Relaxed structures from a DFT study of interstitial H in amorphous In-Ga-Zn oxide (In:Ga:Zn = 2:1:1)

They can include metastable forms and reference structures, such as a clean host or a free molecule. Learned potentials proposed many of the starting structures, and made any amorphous part.

A periodic cell (Ga18HIn36O99Zn18, charge -1), relaxed in r2SCAN:
172
Lattice="13.0108 0 0 0 13.0108 0 0 0 13.0108" pbc="T T T"
O 7.309 3.376 0.147
In 12.25 0.639 0.203
O 5.823 10.392 0.201
Zn 8.035 5.153 0.33
Zn 5.225 6.335 0.267
O 8.923 6.928 0.279
O 11.677 6.86 0.43
Zn 4.341 3.211 0.708
Zn 10.499 11.09 0.706
O 12.825 4.107 0.779
In 1.338 10.717 0.789
O 5.374 1.363 0.936
Ga 7.197 1.722 0.957
Ga 0.194 5.878 1.172
O 6.418 7.597 1.156
Zn 2.378 7.829 1.291
O 3.232 9.737 1.277
O 4.496 4.984 1.361
Zn 11.032 3.431 1.49
O 9.571 4.755 1.545
O 0.566 8.822 1.505
Zn 1.044 2.767 1.626
O 12.334 11.203 1.849
O 2.941 2.424 1.871
In 3.511 0.415 1.964
O 12.938 1.097 2.065
In 10.259 6.817 2.081
Zn 5.989 10.659 2.097
O 1.704 6.26 2.224
O 8.283 1.773 2.413
O 9.716 11.852 2.391
O 10.396 8.93 2.544
O 1.932 11.872 2.546
Zn 12.261 9.431 2.806
O 12.104 6.001 2.914
Ga 0.14 12.496 2.866
O 4.773 12.03 2.952
In 8.635 3.785 3.138
Ga 4.984 4.937 3.118
In 7.018 7.753 3.124
O 7.608 9.931 3.082
Zn 9.473 0.547 3.176
O 6.515 3.933 3.159
Ga 9.412 10.292 3.337
O 10.692 3.005 3.394
O 5.221 9.341 3.412
In 3.296 10.316 3.391
O 0.96 3.461 3.484
O 8.685 6.514 3.534
O 5.362 6.622 3.816
In 0.855 6.987 3.945
O 2.663 8.286 3.959
O 2.992 0.971 4.224
Ga 2.518 2.82 4.167
O 3.881 4.101 4.343
In 12.201 4.237 4.253
O 12.93 8.756 4.54
O 12.95 12.344 4.641
Ga 4.171 7.679 4.756
Ga 6.371 9.892 4.82
Zn 6.48 3.045 4.859
In 4.744 12.885 5.031
O 9.898 10.603 5.121
O 9.723 0.559 5.176
O 8.382 3.432 5.172
Zn 1.779 12.712 5.249
O 6.34 1.199 5.347
O 3.244 11.28 5.348
Ga 9.059 6.312 5.362
O 7.547 8.581 5.376
O 6.405 11.54 5.527
O 10.518 5.13 5.581
O 0.197 5.732 5.588
In 11.299 12.059 5.831
In 10.144 2.701 5.876
O 5.006 8.982 5.886
O 12.166 2.912 6.018
In 7.892 12.906 6.031
O 2.23 3.032 6.103
O 7.484 6.015 6.228
O 4.1 6.557 6.331
O 10.118 7.559 6.25
Ga 0.35 9.043 6.281
In 3.792 4.456 6.516
O 5.781 3.722 6.576
Ga 11.602 6.347 6.652
In 9.049 9.354 6.705
O 2.094 8.907 6.905
O 1.225 0.093 7.028
In 6.114 7.445 7.011
O 12.456 10.524 6.996
O 4.204 0.443 7.076
In 0.555 4.047 7.118
In 3.825 10.191 7.17
O 12.642 7.747 7.436
O 8.799 11.481 7.491
In 5.537 1.909 7.632
O 11.309 0.133 7.67
In 7.459 4.559 7.713
In 2.515 1.495 7.764
O 9.212 2.878 7.828
O 7.228 0.665 7.947
O 2.244 5.283 7.935
In 2.841 7.291 8.039
O 11.973 5.154 8.168
O 7.465 8.685 8.199
In 0.709 11.634 8.321
O 3.85 3.036 8.424
H 10.072 8.932 8.365
O 4.637 8.437 8.473
O 5.417 10.983 8.61
O 1.009 2.641 8.703
O 6.34 6.13 8.74
Ga 10.044 12.282 8.665
O 9.006 5.494 8.843
Zn 12.453 1.391 8.863
In 11.806 9 8.896
O 2.705 10.939 8.852
Zn 7.152 11.991 8.91
Ga 8.237 1.875 9.081
O 6.652 2.997 9.129
Zn 8.147 7.12 9.25
In 10.34 4.02 9.328
Ga 6.141 9.372 9.416
In 2.652 4.091 9.742
O 0.332 10.118 9.745
O 10.804 10.956 9.678
O 9.053 0.32 9.811
Zn 12.714 5.932 9.858
Ga 4.203 11.772 9.871
O 0.204 12.908 9.909
O 3.314 0.438 10.045
O 2.125 7.837 9.957
O 11.395 2.38 10.132
O 7.602 10.649 10.248
Ga 2.105 9.676 10.317
Zn 5.46 6.561 10.397
O 11.965 7.615 10.533
O 3.736 5.671 10.643
O 8.664 2.892 10.662
O 0.964 4.742 10.716
O 8.952 7.981 10.817
O 5.742 12.604 10.783
O 11.149 4.982 11.038
O 6.044 8.384 10.992
In 9.54 9.987 10.986
O 3.788 10.345 11.073
Zn 12.212 11.421 11.105
In 6.611 3.654 11.182
In 1.699 0.354 11.364
Ga 2.565 6.812 11.478
In 9.627 1.296 11.671
O 4.619 3.004 11.697
In 12.53 3.467 11.682
In 10.359 6.713 11.75
In 4.668 0.956 11.891
O 6.568 5.659 11.866
O 1.529 9.508 12.07
In 7.115 11.663 12.109
O 0.77 1.923 12.335
O 11.3 9.881 12.252
O 10.725 12.564 12.279
In 12.819 8.403 12.454
O 0.484 12.08 12.484
In 7.49 8.365 12.577
O 7.853 0.525 12.676
O 1.194 6.724 12.672
O 3.818 7.667 12.688
Ga 4.245 9.531 12.681
O 8.565 10.252 12.833
O 10.956 2.31 12.942
O 3.161 12.957 12.915

A periodic cell (Ga18HIn36O99Zn18, charge -1), relaxed in HSE06:
172
Lattice="13.0108 0 0 0 13.0108 0 0 0 13.0108" pbc="T T T"
In 12.251 0.659 0.177
O 7.344 3.332 0.162
O 5.792 10.427 0.228
Zn 8.038 5.125 0.343
Zn 5.221 6.334 0.273
O 8.937 6.891 0.253
O 11.674 6.871 0.421
Zn 4.361 3.188 0.738
Zn 10.523 11.09 0.715
O 12.82 4.115 0.75
In 1.328 10.723 0.795
O 5.373 1.336 0.977
Ga 7.191 1.686 0.973
O 6.437 7.599 1.133
Ga 0.182 5.884 1.16
Zn 2.354 7.838 1.272
O 3.212 9.742 1.288
O 4.538 4.965 1.376
Zn 11.021 3.445 1.46
O 0.555 8.831 1.484
Zn 1.025 2.775 1.632
O 9.552 4.759 1.587
O 2.935 2.427 1.924
O 12.34 11.199 1.856
In 3.498 0.411 1.998
O 12.947 1.085 2.032
In 10.251 6.817 2.079
Zn 5.987 10.678 2.12
O 1.683 6.274 2.213
O 8.276 1.729 2.426
O 9.716 11.818 2.403
O 10.402 8.922 2.548
O 1.922 11.86 2.566
Zn 12.264 9.423 2.806
O 12.096 6.007 2.894
Ga 0.133 12.501 2.858
O 4.754 12.03 2.978
In 8.652 3.718 3.14
Ga 5.026 4.941 3.129
In 7.003 7.778 3.097
O 7.607 9.926 3.109
Zn 9.452 0.499 3.202
O 6.549 3.94 3.192
O 10.71 2.995 3.364
O 5.223 9.347 3.423
In 3.298 10.313 3.404
Ga 9.416 10.268 3.355
O 0.945 3.481 3.479
O 8.682 6.604 3.532
O 5.371 6.64 3.801
In 0.852 6.984 3.935
O 2.67 8.284 3.965
Ga 2.532 2.838 4.098
O 2.991 0.978 4.239
In 12.174 4.249 4.234
O 3.898 4.11 4.328
O 12.955 8.752 4.538
O 12.924 12.376 4.629
Ga 4.179 7.684 4.755
Ga 6.367 9.895 4.836
Zn 6.505 3.033 4.888
In 4.743 12.893 5.045
O 9.921 10.588 5.133
O 9.705 0.54 5.199
O 8.413 3.406 5.167
Zn 1.77 12.685 5.231
O 6.349 1.181 5.331
Ga 9.044 6.341 5.349
O 7.538 8.603 5.418
O 3.252 11.277 5.361
O 10.514 5.175 5.532
O 6.399 11.544 5.532
O 0.183 5.747 5.566
In 11.306 12.048 5.84
In 10.144 2.669 5.888
O 4.999 8.984 5.889
O 12.142 2.947 6
O 2.22 3.092 6.052
In 7.87 12.912 6.06
O 7.482 6.01 6.227
O 4.122 6.558 6.323
O 10.084 7.567 6.286
Ga 0.365 9.046 6.28
In 3.799 4.473 6.481
O 5.772 3.712 6.595
Ga 11.58 6.368 6.63
In 9.045 9.37 6.716
O 2.104 8.899 6.91
O 1.24 0.084 7.019
In 6.134 7.46 7.004
O 12.502 10.543 6.989
O 4.192 0.506 7.06
In 0.536 4.093 7.074
In 3.828 10.182 7.182
O 12.623 7.765 7.417
O 8.79 11.492 7.497
In 2.481 1.572 7.62
O 11.306 0.118 7.665
In 5.516 1.931 7.686
In 7.434 4.576 7.728
O 9.22 2.867 7.83
O 2.244 5.314 7.897
O 7.203 0.679 7.969
In 2.869 7.301 8.033
O 11.957 5.174 8.139
O 7.477 8.685 8.207
In 0.739 11.645 8.329
O 3.814 3.048 8.412
H 10.089 8.966 8.373
O 4.648 8.443 8.46
O 0.998 2.671 8.623
O 5.416 10.978 8.633
O 6.338 6.149 8.726
Ga 10.043 12.279 8.668
Zn 12.47 1.395 8.856
O 8.983 5.465 8.855
In 11.822 9.007 8.893
O 2.716 10.93 8.862
Zn 7.146 12 8.94
Ga 8.241 1.88 9.082
O 6.656 3.016 9.141
Zn 8.162 7.119 9.241
In 10.344 4.023 9.305
Ga 6.156 9.363 9.418
In 2.607 4.125 9.68
O 0.339 10.125 9.735
O 10.798 10.961 9.689
O 9.058 0.324 9.808
Zn 12.694 5.934 9.838
O 2.151 7.843 9.949
Ga 4.212 11.75 9.906
O 0.226 12.915 9.904
O 3.344 0.398 10.137
O 11.413 2.414 10.094
Ga 2.106 9.673 10.32
O 7.612 10.641 10.255
Zn 5.465 6.524 10.397
O 11.973 7.626 10.527
O 3.716 5.655 10.637
O 8.652 2.855 10.677
O 0.94 4.73 10.682
O 8.984 7.973 10.808
O 5.754 12.579 10.824
O 11.139 4.988 11.017
O 6.076 8.355 10.978
In 9.545 9.978 10.985
O 3.787 10.325 11.091
Zn 12.217 11.419 11.103
In 6.622 3.614 11.214
In 1.702 0.351 11.381
Ga 2.573 6.822 11.473
In 9.589 1.27 11.695
O 4.675 2.945 11.747
In 12.517 3.468 11.657
In 10.379 6.714 11.743
In 4.666 0.909 11.935
O 6.557 5.618 11.873
O 1.513 9.523 12.069
In 7.116 11.622 12.121
O 11.3 9.881 12.247
O 0.754 1.926 12.302
O 10.725 12.573 12.295
In 12.818 8.41 12.447
In 7.515 8.317 12.547
O 0.481 12.087 12.489
O 7.85 0.477 12.707
O 1.193 6.731 12.654
O 3.818 7.672 12.689
Ga 4.237 9.54 12.71
O 8.546 10.202 12.816
O 10.945 2.311 12.912
O 3.136 12.976 12.97

A periodic cell (Ga18HIn36O99Zn18, charge -1), relaxed in r2SCAN:
172
Lattice="13.0108 0 0 0 13.0108 0 0 0 13.0108" pbc="T T T"
Zn 5.13 6.17 0.089
O 9.036 7.261 0.052
In 12.239 0.645 0.214
O 7.322 3.418 0.226
O 5.839 10.373 0.178
Zn 7.891 5.491 0.311
O 11.712 6.87 0.46
Zn 10.568 11.119 0.603
Zn 4.266 3.203 0.668
O 12.847 4.128 0.791
O 5.345 1.378 0.858
Ga 7.177 1.723 0.908
In 1.299 10.732 0.879
O 6.612 6.974 1.136
Ga 0.222 5.894 1.224
O 9.518 4.914 1.336
Zn 11.014 3.556 1.418
O 4.403 4.949 1.359
Zn 2.416 7.856 1.447
O 3.227 9.818 1.374
O 0.551 8.839 1.607
Zn 0.998 2.803 1.735
O 2.88 2.402 1.784
In 3.471 0.433 1.946
O 12.333 11.224 1.937
O 12.894 1.14 2.074
In 10.231 6.879 2.062
O 7.62 9.39 2.093
Zn 6.02 10.746 2.11
O 9.663 11.746 2.189
O 1.721 6.256 2.319
O 8.212 1.731 2.422
O 1.929 11.936 2.577
O 10.329 8.915 2.806
In 8.556 3.815 2.867
O 12.104 6.076 2.934
Zn 12.196 9.465 2.899
Ga 0.145 12.564 2.894
Ga 9.002 10.231 3.006
O 4.778 12.096 2.957
Zn 9.152 0.27 3.145
Ga 4.907 4.905 3.11
In 6.945 7.646 3.126
O 6.478 3.941 3.188
O 10.617 3.278 3.337
In 3.349 10.369 3.445
O 8.586 6.329 3.497
O 5.37 9.471 3.457
O 0.907 3.481 3.588
O 5.293 6.592 3.842
O 2.726 8.326 3.928
In 0.854 7.02 4.003
O 7.856 11.284 4.143
O 2.938 1.035 4.259
Ga 2.456 2.873 4.316
In 12.141 4.383 4.312
O 3.876 4.088 4.415
O 12.946 8.769 4.637
O 12.953 12.53 4.668
Ga 4.144 7.649 4.832
Zn 6.537 3.038 4.858
Ga 6.429 10.05 4.9
O 7.798 8.771 5.046
In 4.66 12.952 5.049
O 9.637 0.534 5.104
O 8.509 3.81 5.085
O 6.371 1.159 5.204
Ga 8.834 5.72 5.236
H 10.342 10.606 5.348
Zn 1.763 12.767 5.325
O 3.18 11.304 5.357
O 10.611 5.761 5.583
O 0.277 5.755 5.678
In 10.05 2.52 5.797
In 7.759 12.695 5.836
O 5.158 8.852 5.895
In 11.386 12.021 5.85
O 11.974 3.129 6.045
O 5.946 11.452 5.995
O 2.211 3.082 6.216
Ga 0.518 9.096 6.341
O 4.008 6.532 6.356
O 7.639 6.167 6.526
O 5.833 3.656 6.579
In 3.817 4.448 6.667
In 8.949 9.362 6.665
Ga 11.753 6.495 6.813
O 2.289 8.93 6.86
O 12.604 10.562 6.975
O 1.208 0.11 7.106
O 4.134 0.508 7.081
In 4.023 10.252 7.133
In 0.544 4.066 7.208
In 5.981 7.34 7.189
O 8.753 11.375 7.363
O 12.923 7.774 7.542
O 10.313 8.018 7.48
O 11.203 0.135 7.622
In 5.535 1.855 7.664
O 7.27 0.622 7.813
O 9.182 2.894 7.763
In 2.462 1.522 7.907
In 7.307 4.549 7.908
O 2.31 5.281 8.148
In 2.832 7.315 8.095
O 7.482 8.605 8.158
O 11.98 5.22 8.252
In 0.782 11.579 8.36
O 3.864 3.026 8.496
O 5.772 5.801 8.629
O 4.699 8.439 8.562
Ga 10 12.165 8.585
O 0.832 2.58 8.674
Zn 8.861 7.226 8.709
O 5.435 10.946 8.69
Zn 12.372 1.311 8.844
Zn 7.122 11.967 8.781
O 2.751 10.89 8.854
Ga 8.27 1.798 8.999
In 11.76 8.796 9.022
O 8.794 5.393 9.125
O 6.64 2.845 9.181
In 10.325 4.005 9.343
Ga 6.248 9.34 9.491
O 10.741 10.74 9.476
O 9.054 0.234 9.741
O 0.33 10.063 9.782
Zn 12.942 5.819 9.936
Ga 4.194 11.756 9.883
O 0.142 12.834 9.918
O 3.25 0.418 10.025
In 3.002 4.166 10.007
O 2.245 7.846 10.044
O 11.342 2.321 10.146
O 9.766 8.069 10.211
O 7.621 10.669 10.166
Zn 5.688 6.583 10.38
Ga 2.112 9.676 10.358
O 8.69 2.826 10.598
O 12.316 7.504 10.624
O 1.133 4.598 10.795
O 5.705 12.655 10.762
O 11.23 4.946 11.018
O 3.911 5.756 11.013
In 9.512 9.943 10.971
O 6.328 8.337 11.053
O 3.804 10.359 11.102
Zn 12.214 11.364 11.063
In 6.714 3.556 11.233
In 1.653 0.281 11.373
In 9.698 1.289 11.594
O 4.551 3.038 11.608
Ga 2.653 6.932 11.621
In 12.576 3.42 11.671
In 10.494 6.736 11.681
O 6.614 5.546 11.775
In 4.59 0.981 11.857
In 7.115 11.729 12.012
O 1.612 9.518 12.152
O 11.339 9.873 12.23
O 10.778 12.562 12.166
O 0.753 1.861 12.315
In 12.887 8.407 12.524
O 0.449 12.039 12.527
O 7.873 0.568 12.615
O 8.59 10.398 12.737
O 1.273 6.744 12.783
O 3.882 7.769 12.848
Ga 4.153 9.638 12.756
O 3.155 12.901 12.893
O 10.95 2.314 12.955
In 7.374 8.608 13.009

A periodic cell (Ga18HIn36O99Zn18, charge -1), relaxed in HSE06:
172
Lattice="13.0108 0 0 0 13.0108 0 0 0 13.0108" pbc="T T T"
In 7.384 8.597 0.001
Zn 5.119 6.171 0.123
O 9.026 7.238 0.079
In 12.252 0.666 0.19
O 7.342 3.39 0.23
O 5.84 10.36 0.183
Zn 7.874 5.481 0.335
O 11.699 6.88 0.462
Zn 10.582 11.136 0.606
Zn 4.293 3.175 0.683
O 12.85 4.133 0.777
O 5.364 1.336 0.879
Ga 7.187 1.697 0.906
In 1.295 10.732 0.876
O 6.6 6.993 1.14
Ga 0.207 5.901 1.213
Zn 11.007 3.569 1.392
O 4.429 4.922 1.381
O 9.497 4.912 1.373
Zn 2.384 7.869 1.418
O 3.221 9.814 1.367
O 0.536 8.849 1.583
Zn 1.008 2.805 1.732
O 2.894 2.386 1.804
O 12.343 11.228 1.944
In 3.478 0.42 1.954
O 12.913 1.132 2.042
In 10.221 6.877 2.076
O 7.621 9.387 2.104
Zn 6.02 10.739 2.115
O 9.663 11.733 2.19
O 1.698 6.275 2.305
O 8.224 1.71 2.414
O 1.935 11.925 2.574
O 10.328 8.909 2.808
In 8.573 3.769 2.877
O 12.097 6.07 2.926
Zn 12.192 9.467 2.896
Ga 0.158 12.571 2.883
Ga 9.004 10.226 3.012
O 4.767 12.084 2.967
Ga 4.938 4.904 3.125
In 6.943 7.655 3.123
Zn 9.133 0.24 3.173
O 6.51 3.952 3.218
O 10.635 3.275 3.314
In 3.357 10.364 3.444
O 8.585 6.379 3.51
O 5.378 9.474 3.475
O 0.921 3.479 3.584
O 5.299 6.604 3.834
O 2.736 8.33 3.941
In 0.851 7.018 3.991
O 7.863 11.304 4.136
O 2.96 1.03 4.268
Ga 2.476 2.865 4.293
In 12.147 4.371 4.281
O 3.89 4.084 4.412
O 12.972 8.764 4.626
O 12.966 12.571 4.655
Ga 4.159 7.658 4.833
Zn 6.554 3.028 4.88
Ga 6.437 10.067 4.905
O 9.615 0.567 5.125
O 8.536 3.818 5.081
O 7.815 8.815 5.075
In 4.677 12.952 5.058
O 6.388 1.143 5.175
Ga 8.827 5.734 5.232
H 10.369 10.691 5.298
Zn 1.781 12.747 5.317
O 3.208 11.292 5.363
O 10.598 5.804 5.58
O 0.274 5.746 5.652
In 10.047 2.525 5.814
In 7.763 12.705 5.845
O 5.166 8.855 5.905
In 11.434 12.024 5.853
O 11.96 3.154 6.019
O 5.965 11.463 6.002
O 2.216 3.099 6.195
Ga 0.528 9.09 6.332
O 4.029 6.529 6.35
O 7.609 6.156 6.508
O 5.826 3.648 6.596
In 3.819 4.452 6.635
In 8.906 9.372 6.72
Ga 11.774 6.471 6.793
O 2.289 8.908 6.868
O 12.657 10.576 6.958
O 1.246 0.092 7.107
O 4.147 0.557 7.066
In 4.016 10.228 7.143
In 0.534 4.059 7.174
In 5.98 7.344 7.194
O 8.751 11.384 7.365
O 12.883 7.784 7.514
O 10.283 8.081 7.533
O 11.23 0.111 7.624
In 5.527 1.876 7.71
O 7.249 0.631 7.832
O 9.2 2.879 7.77
In 2.461 1.545 7.851
In 7.286 4.569 7.916
O 2.308 5.297 8.104
In 2.859 7.314 8.095
O 11.983 5.209 8.23
O 7.46 8.594 8.181
In 0.801 11.583 8.367
O 3.84 3.037 8.502
O 0.839 2.585 8.627
O 5.781 5.826 8.637
O 4.689 8.439 8.556
Ga 10.007 12.165 8.579
Zn 8.863 7.233 8.744
O 5.422 10.934 8.702
Zn 7.106 11.964 8.784
Zn 12.386 1.312 8.863
O 2.75 10.872 8.861
Ga 8.272 1.8 8.997
In 11.759 8.811 9.01
O 8.799 5.383 9.09
O 6.65 2.871 9.185
In 10.311 4.002 9.345
Ga 6.241 9.334 9.506
O 10.732 10.733 9.474
O 9.074 0.242 9.728
O 0.325 10.063 9.768
In 2.932 4.203 9.937
Zn 12.891 5.832 9.925
Ga 4.187 11.736 9.903
O 0.164 12.83 9.92
O 2.239 7.839 10.034
O 3.262 0.392 10.054
O 11.349 2.347 10.132
O 7.622 10.667 10.167
O 9.706 8.057 10.277
Zn 5.673 6.565 10.405
Ga 2.1 9.664 10.358
O 8.682 2.808 10.604
O 12.277 7.524 10.613
O 1.092 4.601 10.759
O 5.7 12.622 10.792
O 11.205 4.959 11.014
O 3.868 5.731 10.983
In 9.517 9.949 10.97
O 6.309 8.335 11.066
O 3.784 10.346 11.117
Zn 12.229 11.364 11.068
In 6.709 3.538 11.255
In 1.665 0.284 11.38
In 9.688 1.281 11.597
O 4.612 2.992 11.649
Ga 2.638 6.923 11.61
In 12.559 3.43 11.661
In 10.479 6.739 11.702
O 6.588 5.523 11.796
In 4.602 0.953 11.878
In 7.117 11.707 12.015
O 1.58 9.52 12.145
O 11.337 9.885 12.224
O 10.791 12.58 12.171
O 0.743 1.869 12.273
In 12.869 8.411 12.514
O 0.461 12.051 12.532
O 7.88 0.54 12.613
O 8.578 10.374 12.724
O 1.251 6.747 12.762
O 3.865 7.755 12.834
Ga 4.161 9.621 12.759
O 10.952 2.319 12.93
O 3.148 12.921 12.91

A periodic cell (Ga18HIn36O99Zn18, charge -1), relaxed in r2SCAN:
172
Lattice="13.0108 0 0 0 13.0108 0 0 0 13.0108" pbc="T T T"
O 7.28 3.39 0.142
In 12.243 0.647 0.162
Zn 5.199 6.335 0.242
O 5.811 10.386 0.202
Zn 8.016 5.172 0.306
O 8.914 6.943 0.288
O 11.663 6.852 0.418
Zn 4.34 3.214 0.687
Zn 10.482 11.128 0.694
O 12.849 4.101 0.757
In 1.331 10.7 0.759
O 5.367 1.354 0.904
Ga 7.181 1.726 0.934
Ga 0.19 5.878 1.144
O 6.388 7.591 1.145
Zn 2.365 7.825 1.241
O 3.229 9.719 1.24
O 4.491 4.984 1.35
Zn 11.058 3.436 1.462
O 9.579 4.742 1.484
O 0.555 8.811 1.474
Zn 1.069 2.75 1.588
O 2.955 2.401 1.821
In 3.514 0.395 1.927
O 12.322 11.193 1.862
O 12.943 1.098 2.02
In 10.259 6.79 2.058
Zn 5.994 10.627 2.1
O 1.709 6.254 2.187
O 8.281 1.754 2.385
O 9.684 11.818 2.39
O 1.937 11.861 2.505
O 10.407 8.856 2.69
Zn 12.27 9.42 2.782
Ga 0.155 12.505 2.835
O 12.107 5.97 2.911
O 4.779 12.014 2.922
In 8.63 3.768 3.057
O 6.512 3.92 3.126
Ga 4.984 4.932 3.104
In 7.004 7.739 3.1
O 7.621 9.871 3.087
Zn 9.441 0.51 3.171
O 10.698 3.033 3.372
O 5.237 9.325 3.438
In 3.308 10.31 3.365
Ga 9.414 10.274 3.374
O 1.002 3.419 3.456
O 8.658 6.459 3.498
O 5.378 6.607 3.832
In 0.885 6.967 3.916
O 2.671 8.279 3.965
O 3.015 0.953 4.191
Ga 2.544 2.793 4.179
In 12.258 4.183 4.218
O 3.891 4.095 4.335
O 12.866 8.673 4.543
O 12.968 12.432 4.614
Ga 4.188 7.687 4.769
Ga 6.416 9.887 4.85
Zn 6.525 3.094 4.858
In 4.759 12.892 5.005
O 8.425 3.588 5.124
H 10.733 8.09 5.081
O 9.901 10.642 5.14
O 9.707 0.607 5.159
O 6.354 1.247 5.346
Ga 9.081 6.189 5.288
O 3.245 11.276 5.327
Zn 1.791 12.725 5.262
O 0.286 5.654 5.546
O 7.615 8.663 5.511
O 6.42 11.578 5.455
O 10.564 5.125 5.669
In 10.139 2.721 5.849
O 10.288 7.64 5.823
In 11.32 12.084 5.792
O 5.022 8.994 5.9
O 12.176 2.891 5.991
In 7.889 12.929 6.038
O 2.275 2.979 6.105
O 7.607 6.107 6.315
O 4.143 6.556 6.337
Ga 0.37 9.018 6.269
In 3.805 4.451 6.506
O 5.821 3.781 6.566
Ga 11.781 6.229 6.625
O 2.108 8.859 6.878
In 9.13 9.414 6.888
O 12.499 10.542 6.865
O 1.248 0.081 7.049
In 6.156 7.502 7.037
O 4.247 0.431 7.051
In 0.615 3.934 7.122
In 3.801 10.188 7.16
O 12.61 7.716 7.39
O 8.739 11.563 7.516
In 5.557 1.94 7.579
O 11.322 0.121 7.654
In 7.484 4.597 7.743
O 9.2 2.911 7.801
In 2.575 1.401 7.866
O 2.272 5.249 7.916
O 7.212 0.703 7.957
In 2.867 7.262 8.037
O 12.065 5.095 8.166
O 7.45 8.712 8.292
In 0.647 11.592 8.288
O 3.878 3.016 8.413
O 4.631 8.431 8.493
O 5.383 10.986 8.606
O 1.057 2.591 8.742
Ga 10.022 12.33 8.659
O 9.075 5.544 8.829
O 6.369 6.153 8.759
In 11.525 8.976 8.76
O 2.654 10.911 8.837
Zn 12.468 1.362 8.863
Zn 7.111 12.015 8.911
Ga 8.23 1.914 9.076
O 6.653 3.039 9.12
In 10.367 4.028 9.313
Zn 8.159 7.135 9.271
Ga 6.107 9.395 9.459
O 0.219 10.029 9.637
In 2.685 4.073 9.736
O 10.744 11 9.682
O 9.049 0.376 9.808
Zn 12.736 5.976 9.849
O 2.084 7.798 9.93
Ga 4.159 11.744 9.87
O 0.191 12.862 9.898
O 3.278 0.427 9.984
O 11.416 2.387 10.1
Ga 2.009 9.645 10.255
O 7.567 10.679 10.265
Zn 5.453 6.603 10.393
O 11.891 7.624 10.491
O 3.75 5.674 10.618
O 8.673 2.938 10.653
O 1.001 4.772 10.7
O 5.695 12.592 10.779
O 8.909 8 10.852
O 11.172 4.986 11.026
In 9.512 10.008 10.993
O 5.973 8.43 11.055
O 3.727 10.324 11.052
Zn 12.217 11.359 11.068
In 6.601 3.676 11.168
In 1.681 0.327 11.341
Ga 2.531 6.773 11.445
In 12.557 3.479 11.649
In 9.616 1.32 11.663
O 4.599 3.017 11.666
In 10.335 6.704 11.73
In 4.651 0.972 11.862
O 6.564 5.677 11.855
O 1.451 9.526 12.012
In 7.087 11.679 12.117
O 0.776 1.919 12.294
O 11.27 9.892 12.262
O 10.694 12.582 12.283
In 12.774 8.397 12.404
O 0.458 12.067 12.469
O 7.832 0.547 12.644
O 1.162 6.729 12.643
In 7.478 8.392 12.596
Ga 4.258 9.5 12.63
O 3.778 7.644 12.663
O 8.547 10.276 12.849
O 10.967 2.33 12.907
O 3.154 12.951 12.869
